Relaxed structures: P63/mmc Co(0001) on P-3m1 Mg3Sb2(10-11)

14 cells of Co(0001) on 2 of Mg3Sb2(10-11), with [01-10] along [2-1-1-3]; the film is strained by +2.8% and −1.2% in the plane and −0.9% along its normal. The learned potential PET-MAD placed the film on the substrate, for up to three pairs of terminations. DFT then relaxed up to 6 Å on each side of the interface, with the rest of the substrate held and the rest of the film rigid, and the same atoms of each slab alone.

The interface (Co84Mg42Sb28), relaxed in r2SCAN+rVV10:
154
Lattice="2.2795 8.2143 0 -9.1181 0 0 0 0 48" pbc="T T F"
Mg -4.562 1.534 7.054
Mg -0.003 1.534 7.054
Sb -6.842 3.074 7.424
Sb -2.283 3.074 7.424
Mg -4.56 5.121 8.109
Mg -0.001 5.121 8.109
Sb -6.842 7.112 8.066
Sb -2.283 7.112 8.066
Mg -6.842 0.375 8.904
Mg -2.283 0.375 8.904
Mg -6.836 3.335 10.255
Mg -2.277 3.335 10.255
Sb -4.561 4.881 10.981
Sb -0.001 4.881 10.981
Mg -6.835 6.996 11.188
Mg -2.275 6.996 11.188
Sb -6.839 0.794 11.687
Sb -2.28 0.794 11.687
Mg -4.559 2.308 12.358
Mg 0 2.308 12.358
Mg -4.559 5.255 13.744
Mg 0 5.255 13.744
Sb -6.839 6.769 14.415
Sb -2.28 6.769 14.415
Mg -6.839 0.623 14.782
Mg -2.28 0.623 14.782
Sb -4.559 2.692 15.149
Sb 0 2.692 15.149
Mg -6.839 4.206 15.82
Mg -2.279 4.206 15.82
Mg -6.839 7.153 17.207
Mg -2.279 7.153 17.207
Sb -6.839 0.453 17.877
Sb -2.279 0.453 17.877
Mg -4.559 2.521 18.244
Mg 0 2.521 18.244
Sb -6.839 4.589 18.611
Sb -2.279 4.589 18.611
Mg -4.559 6.104 19.282
Mg 0 6.104 19.282
Mg -6.839 0.836 20.669
Mg -2.28 0.836 20.669
Sb -4.559 2.35 21.34
Sb 0 2.35 21.34
Mg -6.839 4.419 21.707
Mg -2.279 4.419 21.707
Sb -4.559 6.487 22.074
Sb 0 6.487 22.074
Mg -6.839 8.002 22.745
Mg -2.279 8.002 22.745
Mg -4.559 2.734 24.131
Mg 0 2.734 24.131
Sb -6.846 4.233 24.815
Sb -2.292 4.215 24.767
Mg 0.102 6.363 24.95
Mg -4.643 6.329 24.983
Sb 0.021 0.116 25.531
Sb -4.571 0.122 25.557
Mg -2.26 1.681 26.139
Mg -6.856 1.696 26.178
Mg -2.217 5.731 27.099
Mg -6.983 5.151 27.485
Sb -4.514 6.165 28.645
Mg -8.899 0.004 28.734
Mg -4.704 0.225 28.739
Sb 0.026 6.737 28.725
Sb -2.35 2.124 28.842
Sb -7.326 2.382 28.839
Mg -4.756 3.413 28.877
Mg -0.455 4.058 28.94
Co -3.843 2.121 31.05
Co -8.056 1.003 31.113
Co -1.345 1.528 31.122
Co -6.234 2.749 31.139
Co -2.068 3.873 31.084
Co -4.482 4.585 31.135
Co -0.274 5.639 31.1
Co -2.728 6.283 31.055
Co -5.181 6.888 31.079
Co 1.501 7.39 31.115
Co -0.927 7.996 31.071
Co -5.651 0.412 31.186
Co 0.459 3.301 31.209
Co -6.932 5.074 31.16
Co -1.832 0.178 33.027
Co -4.251 0.778 33.037
Co -2.466 2.524 33.017
Co -4.876 3.132 33.032
Co -0.687 4.289 33.038
Co -3.088 4.887 33.02
Co -5.566 5.485 33.042
Co 1.101 6.041 33.045
Co -1.342 6.642 33.006
Co -3.779 7.217 33.029
Co -6.227 7.821 33.03
Co -6.713 1.372 33.066
Co -0.04 1.933 33.077
Co -7.321 3.717 33.082
Co -5.609 0.392 35.076
Co -8.055 0.982 35.092
Co -1.387 1.565 35.077
Co -3.822 2.153 35.082
Co -6.251 2.743 35.088
Co 0.412 3.33 35.09
Co -2.036 3.908 35.082
Co -4.471 4.506 35.077
Co -6.912 5.096 35.092
Co -0.241 5.673 35.073
Co -2.682 6.261 35.079
Co -5.125 6.855 35.079
Co 1.552 7.438 35.078
Co -0.895 8.015 35.081
Co -1.796 0.193 37.037
Co -4.239 0.779 37.037
Co -6.681 1.366 37.037
Co -0.005 1.953 37.037
Co -2.448 2.54 37.037
Co -4.89 3.126 37.037
Co -7.332 3.713 37.037
Co -0.657 4.3 37.037
Co -3.099 4.887 37.037
Co -5.541 5.473 37.037
Co 1.134 6.06 37.037
Co -1.308 6.647 37.037
Co -3.75 7.234 37.037
Co -6.193 7.82 37.037
Co -5.65 0.388 39.021
Co -8.092 0.975 39.021
Co -1.417 1.562 39.021
Co -3.859 2.148 39.021
Co -6.301 2.735 39.021
Co 0.374 3.322 39.021
Co -2.068 3.909 39.021
Co -4.51 4.495 39.021
Co -6.953 5.082 39.021
Co -0.277 5.669 39.021
Co -2.719 6.256 39.021
Co -5.161 6.842 39.021
Co 1.514 7.429 39.021
Co -0.928 8.016 39.021
Co -1.796 0.193 41.004
Co -4.239 0.779 41.004
Co -6.681 1.366 41.004
Co -0.005 1.953 41.004
Co -2.448 2.54 41.004
Co -4.89 3.126 41.004
Co -7.332 3.713 41.004
Co -0.657 4.3 41.004
Co -3.099 4.887 41.004
Co -5.541 5.473 41.004
Co 1.134 6.06 41.004
Co -1.308 6.647 41.004
Co -3.75 7.234 41.004
Co -6.193 7.82 41.004

The strained slab of P63/mmc Co(0001) alone (Co84), relaxed in r2SCAN+rVV10:
84
Lattice="2.2795 8.2143 0 -9.1181 0 0 0 0 23.04" pbc="T T F"
Co -5.624 0.39 6.59
Co -8.066 0.977 6.59
Co -1.391 1.563 6.59
Co -3.833 2.15 6.59
Co -6.275 2.737 6.59
Co 0.4 3.324 6.59
Co -2.042 3.91 6.59
Co -4.484 4.497 6.59
Co -6.927 5.084 6.59
Co -0.251 5.67 6.59
Co -2.693 6.257 6.59
Co -5.136 6.844 6.59
Co 1.54 7.431 6.59
Co -0.902 8.018 6.59
Co -1.803 0.191 8.502
Co -4.246 0.778 8.502
Co -6.688 1.365 8.502
Co -0.012 1.952 8.502
Co -2.455 2.538 8.502
Co -4.897 3.125 8.502
Co -7.339 3.712 8.502
Co -0.664 4.298 8.502
Co -3.106 4.885 8.502
Co -5.548 5.472 8.502
Co 1.127 6.059 8.502
Co -1.315 6.645 8.502
Co -3.757 7.232 8.502
Co -6.2 7.819 8.502
Co -5.615 0.394 10.553
Co -8.057 0.981 10.553
Co -1.381 1.568 10.553
Co -3.824 2.155 10.553
Co -6.266 2.741 10.553
Co 0.41 3.328 10.553
Co -2.033 3.915 10.553
Co -4.475 4.502 10.553
Co -6.917 5.088 10.553
Co -0.241 5.675 10.553
Co -2.684 6.262 10.553
Co -5.126 6.848 10.553
Co 1.55 7.435 10.553
Co -0.893 8.022 10.553
Co -1.786 0.194 12.512
Co -4.228 0.781 12.512
Co -6.67 1.368 12.512
Co 0.005 1.955 12.512
Co -2.437 2.541 12.512
Co -4.879 3.128 12.512
Co -7.322 3.715 12.512
Co -0.646 4.302 12.512
Co -3.088 4.888 12.512
Co -5.531 5.475 12.512
Co 1.145 6.062 12.512
Co -1.297 6.649 12.512
Co -3.74 7.235 12.512
Co -6.182 7.822 12.512
Co -5.639 0.39 14.496
Co -8.082 0.977 14.496
Co -1.406 1.563 14.496
Co -3.848 2.15 14.496
Co -6.29 2.737 14.496
Co 0.385 3.324 14.496
Co -2.057 3.91 14.496
Co -4.499 4.497 14.496
Co -6.942 5.084 14.496
Co -0.266 5.671 14.496
Co -2.708 6.257 14.496
Co -5.151 6.844 14.496
Co 1.525 7.431 14.496
Co -0.917 8.018 14.496
Co -1.786 0.194 16.479
Co -4.228 0.781 16.479
Co -6.67 1.368 16.479
Co 0.005 1.955 16.479
Co -2.437 2.541 16.479
Co -4.879 3.128 16.479
Co -7.322 3.715 16.479
Co -0.646 4.302 16.479
Co -3.088 4.888 16.479
Co -5.531 5.475 16.479
Co 1.145 6.062 16.479
Co -1.297 6.649 16.479
Co -3.74 7.235 16.479
Co -6.182 7.822 16.479
